Relaxed structures from a DFT study of one W atom on free-standing pristine graphene, at 4% biaxial tension

They can include metastable forms and reference structures, such as a clean host or a free molecule. Learned potentials proposed many of the starting structures, and made any amorphous part.

A slab (C72W), relaxed in r2SCAN+rVV10:
73
Lattice="15.3176 0 0 -7.6588 13.2655 0 0 0 14" pbc="T T F"
C 1.292 0.746 6.166
C 3.838 0.748 6.214
C 6.388 0.736 6.219
C 8.929 0.736 6.218
C 11.479 0.749 6.214
C 14.026 0.747 6.17
C 0.001 1.492 6.171
C 2.583 1.492 6.208
C 5.109 1.479 6.217
C 7.658 1.472 6.219
C 10.207 1.479 6.216
C 12.731 1.494 6.212
C 10.208 2.95 6.217
C 0 2.985 6.211
C 2.566 2.951 6.214
C 5.108 2.95 6.217
C 7.658 2.952 6.219
C 12.749 2.951 6.215
C -1.272 3.699 6.215
C 1.272 3.699 6.215
C 3.835 3.687 6.217
C 6.386 3.688 6.219
C 8.929 3.688 6.218
C 11.481 3.687 6.217
C -1.275 5.165 6.217
C 1.274 5.166 6.217
C 3.831 5.165 6.219
C 6.385 5.157 6.219
C 8.931 5.157 6.219
C 11.485 5.165 6.218
C -2.558 5.901 6.218
C 0 5.899 6.217
C 2.556 5.901 6.219
C 5.103 5.898 6.219
C 7.658 5.891 6.219
C 10.213 5.897 6.219
C -2.556 7.369 6.219
C -0.001 7.376 6.219
C 2.554 7.369 6.219
C 5.101 7.366 6.219
C 7.658 7.367 6.217
C 10.215 7.366 6.219
C -3.828 8.102 6.219
C -1.274 8.109 6.219
C 1.272 8.109 6.219
C 3.827 8.102 6.219
C 6.384 8.101 6.217
C 8.933 8.101 6.217
C -3.824 9.58 6.217
C -1.272 9.578 6.219
C 1.271 9.578 6.219
C 3.822 9.58 6.217
C 6.388 9.568 6.215
C 8.929 9.567 6.216
C -5.092 10.316 6.215
C -2.551 10.317 6.218
C -0.001 10.314 6.219
C 2.55 10.316 6.217
C 5.09 10.316 6.215
C 7.659 10.279 6.213
C -5.075 11.774 6.211
C -2.549 11.787 6.217
C 0 11.794 6.219
C 2.548 11.787 6.217
C 5.071 11.772 6.212
C 7.659 11.775 6.171
C -6.367 12.522 6.169
C -3.82 12.518 6.215
C -1.271 12.53 6.219
C 1.27 12.53 6.219
C 3.82 12.517 6.214
C 6.366 12.52 6.166
W 7.614 13.242 7.834

A slab (C72W, net moment 4 μB), relaxed in r2SCAN+rVV10:
73
Lattice="15.3176 0 0 -7.6588 13.2655 0 0 0 14" pbc="T T F"
C 1.29 0.713 5.877
C 3.833 0.726 5.867
C 6.383 0.726 5.867
C 8.932 0.726 5.867
C 11.482 0.726 5.867
C 14.025 0.713 5.877
C -0.001 1.451 5.912
C 2.563 1.46 5.869
C 5.109 1.465 5.866
C 7.658 1.464 5.867
C 10.206 1.465 5.866
C 12.752 1.461 5.869
C 2.563 2.941 5.868
C 5.109 2.937 5.866
C 7.658 2.938 5.867
C 10.206 2.937 5.866
C 12.752 2.941 5.869
C -0.001 2.951 5.912
C -1.292 3.689 5.877
C 1.29 3.688 5.877
C 3.833 3.676 5.866
C 6.383 3.675 5.867
C 8.932 3.676 5.867
C 11.482 3.676 5.866
C 6.383 5.149 5.868
C 8.933 5.149 5.868
C -1.282 5.155 5.874
C 1.28 5.155 5.874
C 3.831 5.152 5.868
C 11.484 5.152 5.868
C -2.559 5.891 5.87
C -0.001 5.891 5.874
C 2.556 5.89 5.87
C 5.106 5.887 5.868
C 7.658 5.886 5.868
C 10.209 5.888 5.868
C -2.556 7.362 5.87
C -0.001 7.361 5.872
C 2.554 7.362 5.87
C 5.105 7.36 5.869
C 7.657 7.36 5.869
C 10.21 7.36 5.869
C -3.831 8.097 5.87
C -1.278 8.099 5.871
C 1.276 8.099 5.871
C 3.829 8.097 5.87
C 6.382 8.097 5.87
C 8.933 8.097 5.87
C -3.83 9.57 5.87
C -1.277 9.57 5.87
C 1.275 9.57 5.87
C 3.827 9.57 5.87
C 6.381 9.569 5.871
C 8.934 9.568 5.871
C -5.105 10.305 5.871
C -2.554 10.307 5.87
C -0.001 10.308 5.87
C 2.552 10.307 5.87
C 5.103 10.305 5.871
C 7.657 10.306 5.873
C -5.102 11.777 5.871
C -2.553 11.78 5.869
C -0.001 11.782 5.869
C 2.551 11.78 5.869
C 5.1 11.777 5.871
C 7.657 11.776 5.875
C -6.379 12.512 5.874
C -3.828 12.515 5.869
C -1.276 12.518 5.868
C 1.274 12.519 5.868
C 3.825 12.516 5.869
C 6.377 12.512 5.875
W -0.009 2.198 8.134

A slab (C72W, net moment 4 μB), relaxed in r2SCAN+rVV10:
73
Lattice="15.3176 0 0 -7.6588 13.2655 0 0 0 14" pbc="T T F"
C 1.286 0.731 5.911
C 3.836 0.738 5.874
C 6.384 0.737 5.87
C 8.934 0.736 5.869
C 11.481 0.735 5.869
C 14.021 0.731 5.875
C -0.012 1.48 5.91
C 2.57 1.48 5.877
C 5.11 1.476 5.871
C 7.658 1.475 5.869
C 10.207 1.474 5.868
C 12.755 1.473 5.871
C 5.109 2.949 5.869
C 7.658 2.948 5.869
C 10.209 2.949 5.869
C -0.006 2.967 5.875
C 2.561 2.956 5.868
C 12.759 2.951 5.872
C -1.281 3.692 5.872
C 1.278 3.697 5.868
C 3.831 3.689 5.867
C 6.383 3.685 5.869
C 8.934 3.686 5.868
C 11.485 3.686 5.869
C -1.279 5.165 5.869
C 1.277 5.163 5.866
C 3.83 5.163 5.867
C 6.382 5.16 5.868
C 8.934 5.159 5.868
C 11.486 5.16 5.868
C -2.556 5.899 5.868
C -0.003 5.9 5.868
C 2.555 5.9 5.867
C 5.106 5.897 5.868
C 7.657 5.896 5.868
C 10.21 5.895 5.868
C -2.554 7.37 5.868
C -0.002 7.371 5.868
C 2.552 7.372 5.868
C 5.105 7.37 5.868
C 7.657 7.368 5.868
C 10.211 7.369 5.868
C -3.831 8.106 5.868
C -1.278 8.107 5.869
C 1.276 8.108 5.868
C 3.828 8.107 5.868
C 6.38 8.105 5.867
C 8.934 8.105 5.868
C -3.829 9.578 5.869
C -1.277 9.581 5.87
C 1.276 9.58 5.869
C 3.827 9.579 5.867
C 6.378 9.577 5.866
C 8.935 9.576 5.868
C -5.106 10.312 5.87
C -2.553 10.317 5.87
C -0.002 10.318 5.87
C 2.551 10.316 5.868
C 5.103 10.313 5.866
C 7.656 10.313 5.866
C -5.104 11.784 5.874
C -2.553 11.791 5.872
C -0.002 11.791 5.87
C 2.55 11.791 5.868
C 5.102 11.788 5.866
C 7.655 11.78 5.867
C -6.379 12.509 5.876
C -3.826 12.526 5.874
C -1.276 12.528 5.871
C 1.275 12.529 5.869
C 3.824 12.527 5.867
C 6.372 12.521 5.867
W 0.637 1.109 8.134

A slab (C72W, net moment 2 μB), relaxed in r2SCAN+rVV10:
73
Lattice="15.3176 0 0 -7.6588 13.2655 0 0 0 14" pbc="T T F"
C 3.864 5.209 6.247
C 5.125 5.898 6.233
C 2.577 5.952 6.247
C 5.095 7.342 6.222
C 7.658 7.319 6.247
C 2.544 7.389 6.234
C 6.363 8.037 6.227
C 3.809 8.084 6.222
C 3.777 9.53 6.227
C 6.329 9.471 6.23
C 5.036 10.218 6.23
C 2.508 10.293 6.247
C 6.388 0.738 6.321
C 8.925 0.717 6.291
C 11.466 0.694 6.312
C 10.207 1.445 6.304
C 7.665 1.463 6.296
C 7.683 2.935 6.288
C 10.234 2.916 6.321
C 5.145 2.975 6.316
C 6.415 3.684 6.278
C 8.959 3.659 6.295
C 3.898 3.765 6.314
C 6.404 5.146 6.253
C 8.953 5.126 6.286
C 11.507 5.135 6.333
C 1.31 5.26 6.314
C -2.556 5.902 6.321
C 0.003 5.944 6.316
C 7.676 5.861 6.259
C 10.227 5.862 6.298
C 10.214 7.33 6.284
C -2.567 7.37 6.296
C -0.019 7.398 6.279
C 8.929 8.049 6.265
C -3.844 8.089 6.292
C -1.302 8.123 6.288
C 1.253 8.121 6.254
C 8.906 9.501 6.279
C -3.854 9.564 6.305
C -1.312 9.589 6.296
C 1.236 9.579 6.259
C 7.593 10.156 6.265
C -5.134 10.278 6.312
C -2.593 10.323 6.322
C -0.039 10.318 6.286
C 7.557 11.586 6.297
C 4.997 11.655 6.264
C -0.039 11.789 6.299
C 2.504 11.758 6.265
C 6.253 12.339 6.297
C -1.309 12.534 6.333
C 1.239 12.512 6.284
C 3.773 12.465 6.279
C 12.747 1.411 6.424
C 5.13 1.494 6.361
C 11.522 3.649 6.367
C -1.273 5.191 6.361
C -5.154 11.746 6.425
C -2.603 11.804 6.368
C 3.864 0.793 6.515
C 12.803 2.916 6.462
C 2.657 3.092 6.502
C -1.248 3.744 6.514
C 1.348 3.848 6.502
C -3.877 12.547 6.462
C 13.881 0.497 6.576
C -6.512 12.271 6.576
C 2.721 1.673 6.753
C 0.086 3.194 6.753
C 1.549 1.312 7.426
C 0.36 1.999 7.425
W 0.059 0.105 7.778

A slab (C72W, net moment 2 μB), relaxed in r2SCAN+rVV10:
73
Lattice="15.3176 0 0 -7.6588 13.2655 0 0 0 14" pbc="T T F"
W 0.487 0.847 6.187
C 13.837 0.57 6.375
C 7.614 11.618 6.421
C -6.427 12.27 6.375
C 6.253 12.405 6.421
C 7.617 10.195 6.54
C 5.018 11.696 6.54
C 8.906 0.718 6.645
C 11.426 0.693 6.61
C 10.178 1.445 6.643
C 12.699 1.41 6.581
C 7.65 1.465 6.648
C 7.673 2.934 6.649
C 10.216 2.918 6.65
C 8.95 3.66 6.647
C 8.95 5.13 6.646
C 6.401 5.152 6.644
C 5.129 5.909 6.638
C 7.674 5.868 6.636
C 7.661 7.327 6.62
C 10.216 7.326 6.639
C -2.558 7.359 6.649
C 2.55 7.397 6.639
C 5.103 7.359 6.622
C 8.936 8.048 6.618
C -3.834 8.073 6.645
C -1.297 8.113 6.65
C 1.259 8.121 6.645
C 3.819 8.1 6.622
C 6.371 8.061 6.61
C -3.84 9.538 6.644
C 3.793 9.549 6.61
C 6.344 9.502 6.578
C 8.924 9.503 6.587
C -1.308 9.582 6.647
C 1.243 9.581 6.636
C -5.115 10.243 6.61
C 5.055 10.246 6.578
C -2.584 10.307 6.65
C -0.035 10.317 6.646
C 2.513 10.3 6.62
C -5.131 11.704 6.581
C 2.5 11.764 6.618
C 1.235 12.512 6.639
C 3.766 12.481 6.587
C 6.374 0.736 6.659
C 5.12 1.489 6.7
C 12.783 2.919 6.699
C 5.141 2.973 6.701
C 6.406 3.685 6.66
C 11.511 3.652 6.673
C 3.894 3.767 6.733
C 11.503 5.133 6.668
C -1.273 5.18 6.701
C 3.865 5.215 6.668
C 1.313 5.257 6.733
C -2.552 5.889 6.66
C 0.002 5.94 6.702
C 10.224 5.859 6.651
C 2.581 5.956 6.668
C -0.014 7.391 6.661
C -2.595 11.796 6.673
C -0.04 11.785 6.651
C -3.866 12.531 6.699
C -1.308 12.529 6.667
C 3.851 0.77 6.806
C -1.261 3.721 6.806
C 2.654 3.095 6.914
C 1.352 3.847 6.914
C 2.703 1.648 7.121
C 0.075 3.166 7.121
C 1.528 1.228 7.812
C 0.297 1.939 7.813

A slab (C72W, net moment 2 μB), relaxed in r2SCAN+rVV10:
73
Lattice="15.3176 0 0 -7.6588 13.2655 0 0 0 14" pbc="T T F"
C 7.608 11.703 5.743
C -6.435 12.394 5.709
C 13.833 0.649 5.786
C 6.353 0.726 5.776
C 8.881 0.72 5.763
C 11.395 0.705 5.752
C 12.655 1.43 5.77
C 5.094 1.468 5.824
C 7.624 1.464 5.768
C 10.144 1.453 5.761
C 7.641 2.934 5.775
C 10.182 2.925 5.768
C 12.744 2.92 5.798
C 5.107 2.966 5.824
C -1.253 3.643 5.816
C 6.365 3.682 5.788
C 8.916 3.666 5.77
C 11.478 3.658 5.779
C 1.307 3.753 5.838
C 3.846 3.752 5.819
C -1.282 5.131 5.785
C 8.919 5.143 5.77
C 11.475 5.134 5.776
C 1.276 5.205 5.781
C 3.832 5.205 5.766
C 6.368 5.16 5.771
C -2.565 5.866 5.775
C -0.016 5.901 5.775
C 2.545 5.928 5.767
C 5.099 5.911 5.76
C 7.642 5.881 5.767
C 10.194 5.871 5.77
C -2.574 7.346 5.769
C 7.636 7.348 5.763
C 10.189 7.343 5.767
C -0.03 7.365 5.765
C 2.525 7.383 5.76
C 5.082 7.369 5.757
C -3.852 8.081 5.769
C -1.311 8.095 5.766
C 1.242 8.104 5.761
C 3.798 8.102 5.757
C 6.352 8.085 5.761
C 8.911 8.074 5.762
C 6.332 9.539 5.768
C 8.902 9.542 5.757
C -3.857 9.55 5.766
C -1.319 9.569 5.764
C 1.231 9.571 5.761
C 3.781 9.558 5.758
C -5.137 10.28 5.754
C -2.591 10.304 5.766
C -0.045 10.307 5.764
C 2.499 10.299 5.761
C 5.046 10.274 5.765
C 7.607 10.253 5.769
C -5.152 11.748 5.753
C 5.017 11.732 5.775
C -2.592 11.786 5.78
C -0.047 11.775 5.767
C 2.487 11.766 5.762
C -3.862 12.537 5.817
C -1.32 12.519 5.776
C 1.221 12.509 5.763
C 3.753 12.495 5.762
C 6.264 12.468 5.768
C 3.846 0.73 5.903
C 0.071 2.96 5.887
C 2.595 3.086 5.901
C 2.628 1.608 6.244
W 0.409 0.867 6.44
C 2.114 1.479 7.556
C 1.077 1.286 8.291
